Relaxed surfaces of TiMg2B4 (R-3m)

Miller indices refer to the conventional cell with roughly a = 3.1 Å, c = 27.5 Å. A slab's termination, or an adsorbate's site, needn't be the most stable one. Unless it was free, the lattice is the bulk crystal's, which may come from another functional.

A (0001) slab (4 B, 2 Mg and 1 Ti atoms), relaxed in r2SCAN:
7
Lattice="3.0556 0 0 -1.5278 2.6462 0 0 0 21.3988" pbc="T T F"
Mg 0 0 7.331
B 1.528 0.882 9.122
B 0 1.764 9.123
Ti 0 0 10.699
B 1.528 0.882 12.276
B 0 1.764 12.276
Mg 0 0 14.067

A (0001) slab with H added as an adsorbate (16 B, 1 H, 8 Mg and 4 Ti atoms), relaxed in r2SCAN with the first 16 atoms held:
29
Lattice="6.1112 0 0 -3.0556 5.2925 0 0 0 21.3988" pbc="T T F"
Mg 0 0 6.081
Mg 3.056 0 6.081
Mg -1.528 2.646 6.081
Mg 1.528 2.646 6.081
B 1.528 0.882 7.872
B 4.583 0.882 7.872
B 0 1.764 7.873
B 3.056 1.764 7.873
B 0 3.528 7.872
B 3.056 3.528 7.872
B -1.528 4.41 7.873
B 1.528 4.41 7.873
Ti 0 0 9.449
Ti 3.056 0 9.449
Ti -1.528 2.646 9.449
Ti 1.528 2.646 9.449
B 1.524 0.884 11.047
B 4.588 0.884 11.047
B 0 1.764 11.013
B 3.056 1.772 11.034
B 0 3.524 11.047
B 3.056 3.528 11.016
B -1.535 4.406 11.034
B 1.535 4.406 11.034
Mg 0 0.031 12.825
Mg 3.056 0 12.775
Mg -1.501 2.631 12.825
Mg 1.501 2.631 12.825
H 0 1.764 13.846

A (0001) slab with H added as an adsorbate (16 B, 1 H, 8 Mg and 4 Ti atoms), relaxed in r2SCAN with the first 16 atoms held:
29
Lattice="6.1112 0 0 -3.0556 5.2925 0 0 0 21.3988" pbc="T T F"
Mg 0 0 6.081
Mg 3.056 0 6.081
Mg -1.528 2.646 6.081
Mg 1.528 2.646 6.081
B 1.528 0.882 7.873
B 4.583 0.882 7.873
B 0 1.764 7.873
B 3.056 1.764 7.873
B 0 3.528 7.873
B 3.056 3.528 7.873
B -1.528 4.41 7.873
B 1.528 4.41 7.873
Ti 0 0 9.449
Ti 3.056 0 9.449
Ti -1.528 2.646 9.449
Ti 1.528 2.646 9.449
B 1.524 0.879 11.042
B 4.587 0.884 11.019
B -0.004 1.762 11.019
B 3.06 1.767 11.042
B -0.005 3.526 11.042
B 3.057 3.529 11.031
B -1.529 4.41 11.031
B 1.533 4.413 11.042
Mg 3.066 0.006 12.805
Mg 1.517 2.64 12.805
Mg -1.538 2.664 12.813
Mg -3.045 5.274 12.813
H -2.292 3.969 13.963

A (0001) slab with CH3 added as an adsorbate (16 B, 1 C, 3 H, 8 Mg and 4 Ti atoms), relaxed in r2SCAN with the first 16 atoms held:
32
Lattice="6.1112 0 0 -3.0556 5.2925 0 0 0 21.3988" pbc="T T F"
Mg 0 0 6.081
Mg 3.056 0 6.081
Mg -1.528 2.646 6.081
Mg 1.528 2.646 6.081
B 1.528 0.882 7.872
B 4.583 0.882 7.872
B 0 1.764 7.873
B 3.056 1.764 7.873
B 0 3.528 7.872
B 3.056 3.528 7.872
B -1.528 4.41 7.873
B 1.528 4.41 7.873
Ti 0 0 9.449
Ti 3.056 0 9.449
Ti -1.528 2.646 9.449
Ti 1.528 2.646 9.449
B 1.52 0.886 11.044
B 4.591 0.887 11.044
B 0 1.764 11.023
B 3.056 1.771 11.024
B 0 3.52 11.044
B 3.056 3.528 11.012
B -1.534 4.407 11.024
B 1.534 4.406 11.024
Mg 0 0.034 12.825
Mg 3.056 0 12.76
Mg -1.498 2.629 12.825
Mg 1.498 2.629 12.825
C 0 1.764 14.513
H 0.069 0.775 14.995
H -0.891 2.199 14.995
H 0.822 2.319 14.995

A (0001) slab with CH3 added as an adsorbate (16 B, 1 C, 3 H, 8 Mg and 4 Ti atoms), relaxed in r2SCAN with the first 16 atoms held:
32
Lattice="6.1112 0 0 -3.0556 5.2925 0 0 0 21.3988" pbc="T T F"
Mg 0 0 6.081
Mg 3.056 0 6.081
Mg -1.528 2.646 6.081
Mg 1.528 2.646 6.081
B 1.528 0.882 7.873
B 4.583 0.882 7.873
B 0 1.764 7.873
B 3.056 1.764 7.873
B 0 3.528 7.873
B 3.056 3.528 7.873
B -1.528 4.41 7.873
B 1.528 4.41 7.873
Ti 0 0 9.449
Ti 3.056 0 9.449
Ti -1.528 2.646 9.449
Ti 1.528 2.646 9.449
B 1.524 0.876 11.035
B 4.589 0.885 11.016
B -0.006 1.761 11.016
B 3.06 1.77 11.036
B -0.008 3.528 11.036
B 3.057 3.529 11.04
B -1.529 4.409 11.04
B 1.535 4.411 11.035
Mg 3.09 0.017 12.771
Mg 1.496 2.625 12.771
Mg -1.551 2.687 12.839
Mg -3.032 5.251 12.84
C -2.281 3.95 14.609
H 3.316 3.093 15.063
H -1.282 3.967 15.063
H -2.78 4.815 15.067

A (0001) slab with CH3 added as an adsorbate (16 B, 1 C, 3 H, 8 Mg and 4 Ti atoms), relaxed in r2SCAN with the first 16 atoms held:
32
Lattice="6.1112 0 0 -3.0556 5.2925 0 0 0 21.3988" pbc="T T F"
Mg 0 0 6.081
Mg 3.056 0 6.081
Mg -1.528 2.646 6.081
Mg 1.528 2.646 6.081
B 1.528 0.882 7.872
B 4.583 0.882 7.872
B 0 1.764 7.873
B 3.056 1.764 7.873
B 0 3.528 7.872
B 3.056 3.528 7.872
B -1.528 4.41 7.873
B 1.528 4.41 7.873
Ti 0 0 9.449
Ti 3.056 0 9.449
Ti -1.528 2.646 9.449
Ti 1.528 2.646 9.449
B 1.528 0.882 11.037
B 4.583 0.882 11.037
B 0 1.765 11.037
B 3.056 1.764 11.018
B 0 3.528 11.01
B 3.056 3.528 11.037
B -1.527 4.41 11.037
B 1.527 4.41 11.037
Mg 0 0 12.767
Mg -1.523 2.649 12.78
Mg 1.523 2.649 12.78
Mg 0 5.286 12.78
C 0 0 14.929
H 0.88 0.508 15.332
H 5.231 0.508 15.332
H 3.056 4.276 15.332
